Relaxed point defects in GaAl7O12 (R-3)

Each is one defect in a periodic cell, named by the atoms that it adds and removes. Nearby atoms may have rearranged, and its site needn't be the most stable one. Unless it was free, the lattice is the bulk crystal's, which may come from another functional.

One interstitial N atom (Al28Ga4NO48, charge -3), loosely relaxed in r2SCAN:
81
Lattice="-4.7878 -8.2928 0 -9.5756 0 0 0 -5.5285 -8.7039" pbc="T T T"
Al -9.59 -8.345 -8.467
Al -11.888 -12.435 -8.431
Al -4.81 -8.355 -8.447
Al -7.122 -12.516 -8.344
O -10.985 -11.016 -7.653
O -8.624 -6.98 -7.652
O -8.825 -12.376 -7.629
O -8.779 -9.787 -7.645
O -4.066 -9.808 -7.633
O -11.228 -8.261 -7.593
O -6.457 -8.189 -7.594
O -3.957 -7.008 -7.568
O -6.414 -5.681 -7.582
O -6.3 -11.023 -7.511
O -1.944 -5.833 -7.434
O -13.23 -12.209 -7.295
Ga -9.632 -5.394 -7.191
Al -11.996 -9.71 -6.782
Al -7.168 -9.66 -6.741
Al -4.78 -5.576 -6.684
Al -4.777 -11.054 -6.334
Al -7.209 -6.903 -6.265
Ga -9.571 -11.073 -6.222
Al -2.422 -6.963 -6.153
O -3.137 -8.476 -5.462
O -5.582 -4.295 -5.462
O -0.771 -4.246 -5.451
O -7.876 -10.952 -5.367
O -12.703 -10.878 -5.382
O -5.7 -9.675 -5.408
O -10.51 -9.645 -5.393
O -7.923 -8.427 -5.445
O -5.557 -6.833 -5.357
O -8.158 -5.598 -5.433
O -3.374 -5.53 -5.415
O -10.375 -6.879 -5.327
Al -7.268 -4.143 -4.72
Al -9.564 -8.293 -4.556
Al -2.411 -4.207 -4.583
Al -4.757 -8.325 -4.529
Al -9.59 -5.541 -4.217
Al -11.986 -9.657 -4.089
Al -7.144 -9.696 -4.1
Al -4.875 -5.67 -3.855
O -3.751 -7.128 -3.497
O -6.699 -5.261 -3.456
O -8.78 -9.528 -3.26
O -6.279 -8.309 -3.287
O -8.832 -7.025 -3.254
O -11.206 -5.42 -3.258
O -3.847 -4.223 -3.25
O -8.751 -4.109 -3.292
O -6.504 -2.837 -3.264
O -13.641 -9.588 -3.238
O -10.974 -8.352 -3.209
O -1.689 -2.897 -3.229
Al -7.146 -6.834 -2.503
Ga -4.79 -2.769 -2.456
Al -11.897 -6.95 -2.429
Al -9.599 -2.757 -2.411
O -5.386 -6.309 -2.146
Al -7.233 -4.134 -2.016
Al -9.508 -8.293 -1.9
Al -2.348 -4.181 -1.915
Ga -4.829 -8.204 -1.697
O -12.534 -8.195 -1.066
O -7.86 -8.206 -1.074
O -10.424 -6.913 -1.075
O -7.837 -5.672 -1.103
O -3.053 -5.674 -1.093
O -10.264 -4.098 -1.084
O -5.591 -4.009 -1.057
O -8.102 -2.771 -1.102
O -3.295 -2.828 -1.039
O -0.793 -1.648 -1.049
O -5.48 -1.48 -1.039
Al -4.838 -5.624 -0.515
Al -9.493 -5.558 -0.225
Al -7.145 -1.413 -0.224
Al -2.435 -1.436 -0.152
N -5.378 -7.349 -0.142

One interstitial N atom (Al28Ga4NO48, charge -1), loosely relaxed in r2SCAN:
81
Lattice="-4.7878 -8.2928 0 -9.5756 0 0 0 -5.5285 -8.7039" pbc="T T T"
Al -11.96 -12.449 -8.473
Al -7.202 -12.446 -8.489
Al -9.598 -8.35 -8.486
Al -4.804 -8.331 -8.486
N -13.804 -12.631 -8.078
O -8.86 -12.382 -7.671
O -10.999 -10.994 -7.702
O -8.795 -9.8 -7.678
O -1.824 -5.698 -7.655
O -6.269 -11.082 -7.602
O -4.08 -9.797 -7.629
O -11.254 -8.208 -7.617
O -6.437 -8.211 -7.635
O -8.609 -7.057 -7.648
O -3.907 -6.962 -7.633
O -6.463 -5.679 -7.64
O -13.038 -12.041 -6.941
Ga -9.637 -5.617 -6.884
Al -11.997 -9.7 -6.773
Al -7.174 -9.689 -6.802
Al -4.811 -5.565 -6.81
Ga -9.581 -11.063 -6.264
Al -7.191 -6.946 -6.302
Al -2.448 -6.94 -6.304
Al -4.774 -11.021 -6.212
O -7.929 -8.441 -5.475
O -5.535 -6.819 -5.461
O -3.355 -5.532 -5.481
O -5.583 -4.314 -5.453
O -7.866 -10.965 -5.433
O -5.727 -9.666 -5.442
O -10.524 -9.63 -5.435
O -3.157 -8.383 -5.44
O -10.367 -6.828 -5.442
O -8.11 -5.645 -5.37
O -0.743 -4.251 -5.426
O -12.695 -10.808 -5.276
Al -9.574 -8.286 -4.61
Al -4.802 -8.291 -4.582
Al -2.394 -4.186 -4.613
Al -7.246 -4.148 -4.636
Al -9.584 -5.549 -4.151
Al -7.175 -9.685 -4.139
Al -11.984 -9.641 -4.081
Al -4.824 -5.551 -4.148
O -13.672 -9.577 -3.284
O -8.823 -9.528 -3.308
O -11.024 -8.293 -3.284
O -6.3 -8.286 -3.326
O -8.871 -7.033 -3.277
O -4.045 -7.006 -3.319
O -11.231 -5.431 -3.296
O -6.464 -5.415 -3.278
O -8.67 -4.17 -3.289
O -3.84 -4.205 -3.322
O -6.502 -2.887 -3.272
O -1.674 -2.884 -3.264
Al -7.217 -6.922 -2.462
Ga -4.789 -2.781 -2.488
Al -11.97 -6.916 -2.444
Al -9.578 -2.784 -2.441
Al -7.2 -4.173 -1.963
Al -2.379 -4.167 -1.957
Al -9.594 -8.297 -1.943
Ga -4.782 -8.302 -1.868
O -12.572 -8.271 -1.225
O -5.83 -6.877 -1.166
O -3.12 -5.639 -1.152
O -7.942 -8.215 -1.129
O -10.505 -6.914 -1.105
O -7.949 -5.656 -1.12
O -10.301 -4.052 -1.125
O -5.561 -4.075 -1.076
O -8.12 -2.788 -1.135
O -3.307 -2.815 -1.08
O -0.775 -1.559 -1.063
O -5.509 -1.498 -1.077
Al -4.814 -5.557 -0.288
Al -9.579 -5.542 -0.259
Al -7.177 -1.426 -0.266
Al -2.446 -1.41 -0.249

One interstitial N atom (Al28Ga4NO48, charge +1, atomic moments summing to 1.6 μB), loosely relaxed in r2SCAN:
81
Lattice="-4.7878 -8.2928 0 -9.5756 0 0 0 -5.5285 -8.7039" pbc="T T T"
Al -11.953 -12.428 -8.468
Al -9.576 -8.299 -8.45
Al -4.786 -8.288 -8.464
Al -7.194 -12.414 -8.399
O -1.697 -5.651 -7.651
O -8.855 -12.351 -7.623
O -13.594 -12.264 -7.64
O -6.244 -11.053 -7.583
O -11.061 -11.04 -7.633
O -8.807 -9.769 -7.636
O -4.058 -9.774 -7.628
O -11.218 -8.181 -7.602
O -6.426 -8.165 -7.592
O -8.604 -6.95 -7.611
O -3.849 -6.931 -7.614
O -6.449 -5.629 -7.583
Al -11.973 -9.663 -6.783
Al -7.167 -9.648 -6.765
Al -4.778 -5.552 -6.83
Ga -9.56 -5.518 -6.826
Al -4.777 -11.017 -6.291
Al -2.345 -6.938 -6.3
Ga -9.551 -11.063 -6.204
Al -7.138 -6.908 -6.247
O -12.688 -10.922 -5.47
O -3.103 -8.415 -5.464
O -3.185 -5.479 -5.536
O -7.817 -10.914 -5.428
O -10.516 -9.642 -5.398
O -5.688 -9.644 -5.438
O -7.893 -8.388 -5.426
O -10.306 -6.808 -5.398
O -5.438 -6.789 -5.429
O -8.055 -5.539 -5.38
O -5.507 -4.336 -5.356
O -0.663 -4.214 -5.416
Al -9.556 -8.282 -4.574
Al -4.742 -8.305 -4.595
Al -7.224 -4.083 -4.646
Al -2.269 -4.083 -4.595
Al -4.425 -5.574 -4.283
Al -11.964 -9.656 -4.109
Al -7.142 -9.646 -4.114
Al -9.553 -5.533 -4.103
O -3.868 -7.085 -3.376
O -13.62 -9.593 -3.293
O -8.8 -9.519 -3.276
O -6.26 -8.241 -3.268
O -11.184 -5.406 -3.258
O -3.696 -4.136 -3.348
O -6.507 -2.943 -3.278
O -1.625 -2.834 -3.256
O -11.023 -8.331 -3.225
O -8.884 -7.041 -3.233
O -6.808 -5.497 -3.193
O -8.677 -4.123 -3.242
N -5.559 -5.525 -2.842
Ga -4.767 -2.792 -2.488
Al -11.905 -6.906 -2.415
Al -9.593 -2.744 -2.416
Al -7.326 -7.08 -2.306
Al -9.632 -8.331 -1.907
Ga -4.755 -8.301 -1.88
Al -2.356 -4.152 -1.934
Al -7.315 -4.091 -1.828
O -7.967 -8.23 -1.06
O -10.503 -6.907 -1.072
O -3.146 -5.642 -1.13
O -10.296 -4.04 -1.074
O -3.307 -2.806 -1.061
O -8.14 -2.714 -1.066
O -0.766 -1.54 -1.063
O -12.636 -8.173 -1.047
O -5.771 -6.904 -1.033
O -7.944 -5.661 -1.037
O -5.604 -4.045 -1.042
O -5.532 -1.494 -1.04
Al -9.594 -5.526 -0.204
Al -4.782 -5.511 -0.225
Al -7.171 -1.382 -0.195
Al -2.411 -1.41 -0.23

One interstitial N atom (Al28Ga4NO48, charge +3), loosely relaxed in r2SCAN:
81
Lattice="-4.7878 -8.2928 0 -9.5756 0 0 0 -5.5285 -8.7039" pbc="T T T"
Al -7.295 -12.571 -8.575
Al -11.929 -12.454 -8.473
Al -9.56 -8.33 -8.501
Al -4.761 -8.278 -8.484
O -8.916 -12.395 -7.716
O -11.077 -11.023 -7.686
O -8.576 -6.998 -7.652
O -1.682 -5.683 -7.688
O -13.646 -12.23 -7.633
O -8.799 -9.788 -7.634
O -4.044 -9.769 -7.636
O -11.194 -8.176 -7.612
O -6.393 -8.121 -7.637
O -3.836 -6.926 -7.612
O -6.46 -5.623 -7.582
O -6.386 -10.985 -7.445
Ga -9.532 -5.583 -6.924
Al -11.921 -9.628 -6.795
Al -7.226 -9.415 -6.792
Al -4.78 -5.571 -6.779
N -6.893 -11.905 -6.489
Ga -9.667 -11.1 -6.332
Al -4.623 -10.854 -6.291
Al -2.386 -6.919 -6.283
Al -7.153 -6.837 -6.273
O -1.003 -3.963 -5.658
O -7.749 -11.132 -5.586
O -3.103 -8.418 -5.454
O -12.647 -10.94 -5.449
O -10.494 -9.648 -5.447
O -5.713 -9.624 -5.442
O -7.895 -8.397 -5.448
O -5.512 -6.801 -5.431
O -10.307 -6.746 -5.405
O -8.158 -5.495 -5.423
O -3.302 -5.544 -5.421
O -5.533 -4.314 -5.411
Al -9.556 -8.315 -4.605
Al -4.734 -8.267 -4.576
Al -7.191 -4.145 -4.574
Al -2.443 -4.31 -4.355
Al -11.957 -9.674 -4.111
Al -4.821 -5.575 -4.111
Al -7.054 -9.624 -4.039
Al -9.479 -5.675 -4.016
O -8.761 -9.602 -3.382
O -13.622 -9.605 -3.313
O -10.995 -8.326 -3.268
O -6.216 -8.249 -3.273
O -8.791 -7.11 -3.254
O -3.997 -7.018 -3.287
O -11.15 -5.449 -3.264
O -6.461 -5.423 -3.251
O -8.691 -4.178 -3.321
O -6.503 -2.906 -3.276
O -1.673 -2.916 -3.274
O -3.847 -4.246 -3.232
Ga -4.786 -2.774 -2.48
Al -11.927 -6.949 -2.427
Al -7.153 -6.919 -2.434
Al -9.547 -2.79 -2.441
Al -9.562 -8.313 -1.931
Ga -4.762 -8.313 -1.869
Al -7.171 -4.177 -1.911
Al -2.348 -4.151 -1.838
O -7.889 -8.254 -1.141
O -12.632 -8.188 -1.056
O -10.484 -6.928 -1.121
O -7.922 -5.685 -1.099
O -3.07 -5.67 -1.122
O -10.27 -4.059 -1.098
O -8.09 -2.789 -1.113
O -3.295 -2.811 -1.052
O -0.739 -1.578 -1.095
O -5.485 -1.492 -1.082
O -5.747 -6.864 -1.025
O -5.556 -4.095 -0.998
Al -9.578 -5.554 -0.283
Al -4.673 -5.539 -0.344
Al -7.145 -1.41 -0.263
Al -2.379 -1.441 -0.241

One interstitial N atom (Al28Ga4NO48, charge +5), loosely relaxed in r2SCAN:
81
Lattice="-4.7878 -8.2928 0 -9.5756 0 0 0 -5.5285 -8.7039" pbc="T T T"
Al -4.551 -11.023 -8.637
Al -11.889 -12.461 -8.445
Al -7.28 -12.37 -8.368
Al -9.571 -8.295 -8.449
Al -4.702 -8.136 -8.35
O -8.791 -9.777 -7.669
O -6.391 -8.216 -7.667
O -1.643 -5.554 -7.743
O -8.895 -12.318 -7.642
O -6.197 -11.058 -7.623
O -11.06 -11.015 -7.633
O -4.054 -9.683 -7.58
O -11.226 -8.136 -7.611
O -8.585 -6.956 -7.619
O -3.794 -6.825 -7.608
O -6.427 -5.666 -7.612
O -13.516 -12.277 -7.543
Al -11.941 -9.63 -6.765
Al -7.164 -9.644 -6.795
Ga -9.557 -5.537 -6.827
Al -4.79 -5.506 -6.818
Al -7.157 -6.902 -6.265
Al -2.379 -6.896 -6.282
Ga -9.568 -11.034 -6.222
Al -4.803 -11.03 -6.153
O -12.702 -10.868 -5.458
O -7.898 -8.394 -5.459
O -5.479 -6.801 -5.45
O -3.265 -5.474 -5.512
O -7.842 -10.943 -5.433
O -5.726 -9.652 -5.437
O -10.532 -9.624 -5.399
O -3.124 -8.36 -5.426
O -10.327 -6.784 -5.436
O -5.551 -4.321 -5.395
O -0.698 -4.229 -5.39
O -8.027 -5.55 -5.339
Al -7.235 -4.043 -4.724
Al -9.572 -8.26 -4.617
Al -4.784 -8.3 -4.635
Al -2.344 -4.137 -4.588
Al -4.618 -5.562 -4.296
Al -7.159 -9.669 -4.147
Al -11.97 -9.646 -4.104
Al -9.596 -5.525 -4.132
O -13.644 -9.624 -3.328
O -8.795 -9.462 -3.299
O -6.259 -8.275 -3.271
O -8.934 -7.013 -3.288
O -3.977 -7.011 -3.333
O -11.234 -5.399 -3.258
O -8.65 -4.167 -3.287
O -3.85 -4.201 -3.304
O -6.512 -2.983 -3.261
O -1.703 -2.869 -3.252
O -11.056 -8.324 -3.217
O -6.306 -5.65 -3.072
Ga -4.746 -2.695 -2.581
Al -7.415 -7.133 -2.459
Al -11.92 -6.887 -2.409
Al -9.649 -2.777 -2.442
Ga -4.685 -8.418 -1.966
N -5.44 -5.628 -2.04
Al -9.664 -8.326 -1.909
Al -2.385 -4.154 -1.91
Al -7.446 -4.081 -1.949
O -5.583 -4.518 -1.301
O -5.559 -6.696 -1.199
O -12.646 -8.17 -1.056
O -7.924 -8.187 -1.094
O -10.497 -6.914 -1.073
O -7.896 -5.683 -1.122
O -10.294 -4.031 -1.101
O -8.14 -2.723 -1.091
O -5.522 -1.58 -1.069
O -0.765 -1.534 -1.088
O -3.11 -5.628 -1.049
O -3.378 -2.816 -1.049
Al -9.608 -5.509 -0.228
Al -7.172 -1.405 -0.214
Al -2.383 -1.37 -0.248

One interstitial N atom (Al28Ga4NO48, charge -2, atomic moments summing to 0.8 μB), loosely relaxed in r2SCAN:
81
Lattice="-4.7878 -8.2928 0 -9.5756 0 0 0 -5.5285 -8.7039" pbc="T T T"
Al -9.584 -8.345 -8.474
Al -4.795 -8.325 -8.451
Al -7.169 -12.489 -8.386
Al -11.902 -12.442 -8.443
O -8.623 -6.973 -7.658
O -8.836 -12.377 -7.626
O -11.009 -11.032 -7.639
O -8.785 -9.791 -7.644
O -4.062 -9.791 -7.624
O -11.224 -8.235 -7.591
O -6.446 -8.18 -7.59
O -3.912 -6.975 -7.577
O -6.425 -5.664 -7.576
O -6.267 -11.034 -7.545
O -1.866 -5.772 -7.462
O -13.37 -12.206 -7.413
Ga -9.603 -5.456 -7.022
Al -11.987 -9.697 -6.78
Al -7.164 -9.664 -6.754
Al -4.778 -5.569 -6.693
Al -4.778 -11.046 -6.297
Al -7.191 -6.908 -6.267
Ga -9.568 -11.072 -6.217
Al -2.414 -6.957 -6.195
O -3.132 -8.46 -5.453
O -7.918 -8.424 -5.451
O -7.862 -10.957 -5.383
O -12.696 -10.905 -5.41
O -5.701 -9.677 -5.416
O -10.516 -9.641 -5.401
O -10.351 -6.855 -5.363
O -5.543 -6.832 -5.379
O -8.143 -5.568 -5.449
O -3.355 -5.544 -5.414
O -5.559 -4.304 -5.436
O -0.757 -4.24 -5.431
Al -7.242 -4.137 -4.669
Al -9.56 -8.289 -4.568
Al -4.764 -8.322 -4.551
Al -2.405 -4.205 -4.574
Al -9.58 -5.542 -4.181
Al -11.98 -9.661 -4.097
Al -7.148 -9.698 -4.102
Al -4.861 -5.641 -3.912
O -3.833 -7.122 -3.435
O -6.654 -5.305 -3.443
O -13.638 -9.608 -3.258
O -8.791 -9.531 -3.27
O -6.27 -8.307 -3.291
O -8.834 -7.025 -3.262
O -11.211 -5.431 -3.258
O -8.719 -4.131 -3.285
O -6.503 -2.856 -3.274
O -10.991 -8.335 -3.227
O -3.846 -4.229 -3.246
O -1.684 -2.905 -3.236
Al -7.158 -6.862 -2.477
Al -11.914 -6.942 -2.42
Al -9.591 -2.784 -2.414
Ga -4.789 -2.774 -2.448
O -5.46 -6.292 -1.987
Al -7.203 -4.157 -1.977
Al -9.53 -8.293 -1.911
Al -2.36 -4.184 -1.907
Ga -4.792 -8.267 -1.781
O -12.546 -8.203 -1.068
O -7.878 -8.205 -1.093
O -10.44 -6.916 -1.077
O -7.862 -5.677 -1.084
O -3.063 -5.674 -1.079
O -10.272 -4.103 -1.082
O -8.098 -2.781 -1.101
O -0.78 -1.657 -1.067
O -5.578 -3.993 -1.031
O -3.289 -2.815 -1.041
O -5.483 -1.469 -1.039
Al -4.812 -5.595 -0.354
N -5.463 -7.379 -0.285
Al -9.521 -5.558 -0.223
Al -7.146 -1.417 -0.228
Al -2.412 -1.418 -0.188

One interstitial N atom (Al28Ga4NO48, atomic moments summing to 0.8 μB), loosely relaxed in r2SCAN:
81
Lattice="-4.7878 -8.2928 0 -9.5756 0 0 0 -5.5285 -8.7039" pbc="T T T"
Al -11.935 -12.432 -8.476
Al -7.191 -12.435 -8.463
Al -9.571 -8.325 -8.488
Al -4.795 -8.287 -8.475
O -11.039 -11.033 -7.662
O -8.8 -9.785 -7.652
O -1.757 -5.71 -7.726
O -8.843 -12.37 -7.63
O -13.579 -12.243 -7.638
O -6.226 -11.045 -7.6
O -4.014 -9.748 -7.637
O -11.213 -8.182 -7.613
O -6.441 -8.174 -7.622
O -8.616 -6.966 -7.648
O -3.885 -6.937 -7.618
O -6.465 -5.636 -7.597
Ga -9.59 -5.544 -6.921
Al -7.167 -9.661 -6.773
Al -11.914 -9.643 -6.784
Al -4.805 -5.563 -6.773
Al -4.66 -10.89 -6.333
Al -7.19 -6.917 -6.273
Al -2.413 -6.918 -6.286
Ga -9.583 -11.063 -6.228
N -1.176 -4.452 -5.776
O -12.583 -10.886 -5.487
O -5.71 -9.62 -5.472
O -7.922 -8.406 -5.455
O -7.885 -10.929 -5.391
O -10.499 -9.601 -5.425
O -3.134 -8.399 -5.443
O -10.344 -6.815 -5.389
O -5.559 -6.825 -5.431
O -3.422 -5.589 -5.443
O -8.116 -5.543 -5.404
O -5.567 -4.317 -5.414
O -9.837 -3.77 -5.001
Al -9.558 -8.274 -4.585
Al -4.788 -8.292 -4.589
Al -2.556 -4.2 -4.551
Al -7.209 -4.136 -4.583
Al -11.964 -9.65 -4.128
Al -7.165 -9.678 -4.11
Al -9.524 -5.558 -4.053
Al -4.85 -5.59 -4.118
O -13.639 -9.617 -3.319
O -8.823 -9.512 -3.284
O -6.274 -8.285 -3.289
O -4.032 -7.033 -3.291
O -11.22 -5.402 -3.282
O -3.881 -4.231 -3.271
O -6.5 -2.877 -3.289
O -11.044 -8.296 -3.239
O -8.839 -7.032 -3.249
O -6.447 -5.436 -3.231
O -8.59 -4.201 -3.163
O -1.729 -2.871 -3.202
Ga -4.795 -2.762 -2.474
Al -11.961 -6.901 -2.431
Al -7.19 -6.926 -2.406
Al -9.581 -2.796 -2.44
Al -9.582 -8.289 -1.927
Ga -4.782 -8.315 -1.886
Al -7.186 -4.168 -1.903
Al -2.375 -4.146 -1.913
O -12.645 -8.18 -1.059
O -7.92 -8.198 -1.123
O -10.494 -6.902 -1.092
O -5.736 -6.881 -1.055
O -7.911 -5.667 -1.062
O -3.124 -5.645 -1.117
O -10.295 -4.058 -1.088
O -8.102 -2.76 -1.095
O -3.314 -2.795 -1.058
O -0.753 -1.568 -1.082
O -5.517 -1.469 -1.057
O -5.55 -4.048 -1.048
Al -4.773 -5.517 -0.255
Al -2.423 -1.402 -0.26
Al -9.562 -5.539 -0.228
Al -7.167 -1.403 -0.235

One interstitial N atom (Al28Ga4NO48, charge +2, atomic moments summing to 0.8 μB), loosely relaxed in r2SCAN:
81
Lattice="-4.7878 -8.2928 0 -9.5756 0 0 0 -5.5285 -8.7039" pbc="T T T"
Al -11.919 -12.465 -8.455
Al -7.206 -12.427 -8.402
Al -9.579 -8.309 -8.448
Al -4.696 -8.187 -8.363
O -4.08 -9.774 -7.676
O -6.388 -8.22 -7.665
O -13.56 -12.289 -7.608
O -8.855 -12.346 -7.606
O -11.062 -11.048 -7.627
O -6.225 -11.047 -7.626
O -8.808 -9.773 -7.64
O -11.228 -8.175 -7.606
O -8.584 -6.966 -7.613
O -3.819 -6.876 -7.575
O -6.421 -5.661 -7.578
O -1.692 -5.647 -7.633
Al -11.968 -9.661 -6.786
Al -7.162 -9.654 -6.784
Ga -9.555 -5.538 -6.818
Al -4.769 -5.522 -6.767
Al -4.786 -11.019 -6.262
Al -2.351 -6.915 -6.275
Ga -9.546 -11.048 -6.2
Al -7.138 -6.891 -6.238
O -12.694 -10.905 -5.483
O -7.88 -8.382 -5.453
O -3.113 -8.405 -5.466
O -3.219 -5.479 -5.484
O -7.808 -10.908 -5.441
O -10.515 -9.628 -5.4
O -5.683 -9.634 -5.45
O -10.304 -6.802 -5.398
O -5.457 -6.778 -5.408
O -8.049 -5.532 -5.365
O -0.68 -4.215 -5.422
O -5.508 -4.325 -5.336
Al -7.218 -4.067 -4.665
Al -9.543 -8.266 -4.588
Al -4.749 -8.288 -4.586
Al -2.286 -4.085 -4.596
Al -4.484 -5.553 -4.202
Al -11.971 -9.638 -4.116
Al -7.129 -9.634 -4.139
Al -9.575 -5.535 -4.11
O -13.625 -9.585 -3.295
O -8.781 -9.47 -3.3
O -6.255 -8.246 -3.274
O -3.914 -7.063 -3.34
O -11.202 -5.402 -3.252
O -8.716 -4.11 -3.279
O -3.705 -4.091 -3.346
O -6.523 -2.919 -3.291
O -1.645 -2.821 -3.257
O -11.02 -8.323 -3.22
O -8.869 -7.015 -3.239
O -6.716 -5.465 -3.126
N -5.492 -5.305 -2.56
Ga -4.753 -2.698 -2.572
Al -11.914 -6.906 -2.411
Al -9.631 -2.716 -2.428
Al -7.305 -7.082 -2.322
Al -9.625 -8.313 -1.908
Ga -4.746 -8.306 -1.879
Al -2.37 -4.154 -1.926
Al -7.5 -4.141 -1.923
O -5.618 -4.432 -1.478
O -7.967 -8.236 -1.062
O -10.501 -6.922 -1.06
O -3.146 -5.658 -1.118
O -10.305 -4.041 -1.078
O -8.136 -2.737 -1.077
O -5.514 -1.578 -1.061
O -0.76 -1.547 -1.063
O -12.623 -8.194 -1.04
O -5.768 -6.947 -1.01
O -7.972 -5.676 -1.04
O -3.356 -2.814 -1.046
Al -4.729 -5.629 -0.153
Al -9.606 -5.531 -0.192
Al -7.164 -1.415 -0.207
Al -2.386 -1.395 -0.227

One interstitial N atom (Al28Ga4NO48, charge +4, atomic moments summing to 0.9 μB), loosely relaxed in r2SCAN:
81
Lattice="-4.7878 -8.2928 0 -9.5756 0 0 0 -5.5285 -8.7039" pbc="T T T"
Al -7.288 -12.572 -8.649
Al -11.925 -12.454 -8.472
Al -9.559 -8.322 -8.509
Al -4.755 -8.27 -8.49
O -8.858 -12.39 -7.685
O -11.077 -11.017 -7.692
O -8.565 -7.004 -7.655
O -1.697 -5.623 -7.663
O -13.672 -12.22 -7.621
O -8.804 -9.792 -7.628
O -4.053 -9.774 -7.646
O -11.188 -8.15 -7.612
O -6.381 -8.108 -7.646
O -3.828 -6.919 -7.613
O -6.453 -5.613 -7.578
O -6.494 -11.061 -7.435
Ga -9.523 -5.603 -6.941
Al -11.918 -9.606 -6.799
Al -7.239 -9.368 -6.815
Al -4.775 -5.576 -6.775
N -6.903 -11.826 -6.393
Ga -9.713 -11.092 -6.336
Al -4.579 -10.858 -6.302
Al -2.388 -6.915 -6.274
Al -7.145 -6.822 -6.271
O -1.069 -3.966 -5.653
O -7.778 -11.18 -5.558
O -12.63 -10.942 -5.451
O -5.735 -9.662 -5.478
O -10.5 -9.636 -5.452
O -3.109 -8.421 -5.462
O -7.893 -8.398 -5.448
O -5.507 -6.805 -5.433
O -10.305 -6.73 -5.409
O -8.163 -5.489 -5.428
O -3.296 -5.541 -5.412
O -5.522 -4.316 -5.412
Al -9.556 -8.315 -4.605
Al -4.733 -8.275 -4.583
Al -7.188 -4.146 -4.572
Al -2.461 -4.357 -4.294
Al -11.954 -9.675 -4.106
Al -4.826 -5.588 -4.103
Al -7.055 -9.619 -4.022
Al -9.468 -5.681 -4.006
O -8.761 -9.617 -3.396
O -13.628 -9.612 -3.327
O -10.992 -8.327 -3.268
O -6.204 -8.25 -3.289
O -8.785 -7.12 -3.262
O -3.99 -7.024 -3.288
O -6.464 -5.424 -3.262
O -8.694 -4.175 -3.328
O -6.5 -2.909 -3.277
O -1.678 -2.924 -3.279
O -11.133 -5.464 -3.24
O -3.859 -4.265 -3.203
Al -7.147 -6.922 -2.466
Ga -4.787 -2.774 -2.479
Al -11.922 -6.959 -2.422
Al -9.545 -2.791 -2.444
Al -9.56 -8.316 -1.936
Ga -4.752 -8.316 -1.878
Al -7.17 -4.172 -1.918
Al -2.342 -4.149 -1.811
O -7.881 -8.263 -1.163
O -12.627 -8.186 -1.052
O -10.463 -6.937 -1.101
O -7.922 -5.682 -1.109
O -3.05 -5.679 -1.116
O -10.264 -4.049 -1.093
O -8.089 -2.788 -1.115
O -0.74 -1.565 -1.09
O -5.479 -1.492 -1.087
O -5.74 -6.858 -1.044
O -5.566 -4.101 -0.987
O -3.293 -2.811 -1.047
Al -4.655 -5.537 -0.379
Al -9.573 -5.545 -0.29
Al -7.138 -1.409 -0.274
Al -2.381 -1.435 -0.24
